Relaxed crystal structures

CoNbO4 (I41md), relaxed in r2SCAN+U:
{"group": "I4_1md", "cell": {"a": 6.481, "c": 5.865}, "sites": [["Co", "4a", 0, 0, 0], ["Nb", "4a", 0, 0, 0.5131], ["O", "8b", 0, 0.2952, -0.0034], ["O", "8b", 0, 0.3069, 0.4883]]}

Co2Nb4O13 (C2/m), relaxed in r2SCAN+U:
{"group": "C2/m", "cell": {"a": 12.383, "b": 3.822, "c": 10.301, "beta": 101.4}, "sites": [["Co", "4i", 0.2166, 0, 0.3956], ["Nb", "4i", 0.0901, 0, 0.64], ["Nb", "4i", 0.1535, 0, 0.0346], ["O", "4i", 0.1797, 0, 0.2108], ["O", "4i", 0.1175, 0, 0.8158], ["O", "4i", 0.2536, 0, 0.5842], ["O", "4i", 0.0641, 0, 0.4114], ["O", "4i", 0.37, 0, 0.3843], ["O", "4i", 0.3158, 0, -0.0069], ["O", "2a", 0, 0, 0]]}

Co2Ta4O13 (C2/m), relaxed in r2SCAN+U:
{"group": "C2/m", "cell": {"a": 12.751, "b": 3.861, "c": 10.27, "beta": 100.83}, "sites": [["Co", "4i", 0.214, 0, 0.3808], ["Ta", "4i", 0.0908, 0, 0.6323], ["Ta", "4i", 0.1492, 0, 0.0159], ["O", "4i", 0.1745, 0, 0.1996], ["O", "4i", 0.118, 0, 0.8147], ["O", "4i", 0.2454, 0, 0.5838], ["O", "4i", 0.0602, 0, 0.4136], ["O", "4i", 0.3784, 0, 0.3806], ["O", "4i", 0.3148, 0, -0.004], ["O", "2a", 0, 0, 0]]}

CoTaO4 (C2/m), relaxed in r2SCAN+U:
{"group": "C2/m", "cell": {"a": 12.061, "b": 3.813, "c": 6.434, "beta": 107.76}, "sites": [["Co", "4i", 0.2049, 0, 0.3272], ["Ta", "4i", 0.1059, 0, 0.7337], ["O", "4i", 0.1437, 0, 0.0258], ["O", "4i", 0.2638, 0, 0.641], ["O", "4i", 0.0575, 0, 0.3659], ["O", "4i", 0.3593, 0, 0.3014]]}

Co2V4O13 (C2/m), relaxed in r2SCAN+U:
{"group": "C2/m", "cell": {"a": 11.683, "b": 3.647, "c": 10.004, "beta": 101.27}, "sites": [["Co", "4i", 0.2186, 0, 0.3917], ["V", "4i", 0.0869, 0, 0.6435], ["V", "4i", 0.1539, 0, 0.0334], ["O", "4i", 0.181, 0, 0.199], ["O", "4i", 0.1175, 0, 0.8083], ["O", "4i", 0.2511, 0, 0.5847], ["O", "4i", 0.0604, 0, 0.4032], ["O", "4i", 0.379, 0, 0.3879], ["O", "4i", 0.3177, 0, -0.0029], ["O", "2a", 0, 0, 0]]}

Co2Nb4O13 (C2/m), relaxed in r2SCAN+U:
{"group": "C2/m", "cell": {"a": 20.006, "b": 3.841, "c": 8.628, "beta": 133.84}, "sites": [["Co", "4i", 0.2845, 0, 0.3107], ["Nb", "4i", 0.1028, 0, 0.3057], ["Nb", "4i", 0.8915, 0, 0.2696], ["O", "4i", 0.1912, 0, 0.0164], ["O", "4i", 0.1948, 0, 0.3181], ["O", "4i", 0.0067, 0, 0.3572], ["O", "4i", 0.377, 0, 0.3019], ["O", "4i", 0.809, 0, 0.3483], ["O", "4i", 0.3849, 0, 0.6217], ["O", "2a", 0, 0, 0]]}

Co2Nb4O13 (P-1), relaxed in r2SCAN+U:
{"group": "P-1", "cell": {"a": 3.833, "b": 6.727, "c": 10.25, "alpha": 107.15, "beta": 100.23, "gamma": 90.18}, "sites": [["Co", "2i", 0.2288, 0.3151, 0.4356], ["Nb", "2i", 0.004, 0.7063, 0.9337], ["Nb", "2i", 0.1633, 0.7342, 0.3225], ["O", "1a", 0, 0, 0], ["O", "2i", 0.0628, 0.6372, 0.125], ["O", "2i", 0.1175, 0.37, 0.2624], ["O", "2i", 0.1842, 0.0114, 0.3601], ["O", "2i", 0.258, 0.6508, 0.5125], ["O", "2i", 0.3183, 0.2939, 0.6375], ["O", "2i", 0.4846, 0.6892, 0.9479]]}

Co2Nb4O13 (C2/m), no spin, relaxed in r2SCAN+U:
{"group": "C2/m", "cell": {"a": 20.012, "b": 3.805, "c": 6.556, "beta": 107.48}, "sites": [["Co", "4i", 0.2228, 0, 0.3304], ["Nb", "4i", 0.0375, 0, 0.2993], ["Nb", "4i", 0.8361, 0, 0.257], ["O", "4i", 0.1855, 0, 0.0283], ["O", "4i", 0.1346, 0, 0.3697], ["O", "4i", 0.9346, 0, 0.3509], ["O", "4i", 0.3143, 0, 0.2951], ["O", "4i", 0.2582, 0, 0.6377], ["O", "4i", 0.5279, 0, 0.3209], ["O", "2a", 0, 0, 0]]}

CoVO4 (Cmcm), relaxed in r2SCAN+U:
{"group": "Cmcm", "cell": {"a": 5.451, "b": 8.126, "c": 5.762}, "sites": [["Co", "4a", 0, 0, 0], ["V", "4c", 0, 0.3537, 0.25], ["O", "8f", 0, 0.2306, 0.0227], ["O", "8g", 0.2692, 0.4828, 0.25]]}

Co2V4O13 (C2/m), relaxed in r2SCAN+U:
{"group": "C2/m", "cell": {"a": 9.33, "b": 8.271, "c": 8.251, "beta": 131.88}, "sites": [["Co", "4g", 0, 0.1711, 0], ["V", "4i", 0.3589, 0, 0.0707], ["V", "4i", 0.1561, 0, 0.4459], ["O", "4i", 0.169, 0, 0.0721], ["O", "8j", 0.1699, 0.3364, 0.068], ["O", "8j", 0.1029, 0.1583, 0.2905], ["O", "4i", 0.5876, 0, 0.3304], ["O", "2c", 0, 0, 0.5]]}

Co2V4O13 (C2/m), relaxed in r2SCAN+U:
{"group": "C2/m", "cell": {"a": 9.33, "b": 8.271, "c": 7.234, "beta": 121.89}, "sites": [["Co", "4g", 0, 0.3289, 0], ["V", "4i", 0.2103, 0, 0.5541], ["V", "4i", 0.2118, 0, 0.0707], ["O", "2c", 0, 0, 0.5], ["O", "4i", 0.2428, 0, 0.3304], ["O", "4i", 0.4031, 0, 0.0721], ["O", "8j", 0.1019, 0.1636, 0.932], ["O", "8j", 0.1876, 0.3417, 0.2905]]}

ZnCo2O4 (Fd-3m), relaxed in r2SCAN+U:
{"group": "Fd-3m", "origin": 2, "cell": {"a": 8.068}, "sites": [["Zn", "8a", 0.125, 0.125, 0.125], ["Co", "16d", 0.5, 0.5, 0.5], ["O", "32e", 0.2638, 0.2638, 0.2638]]}
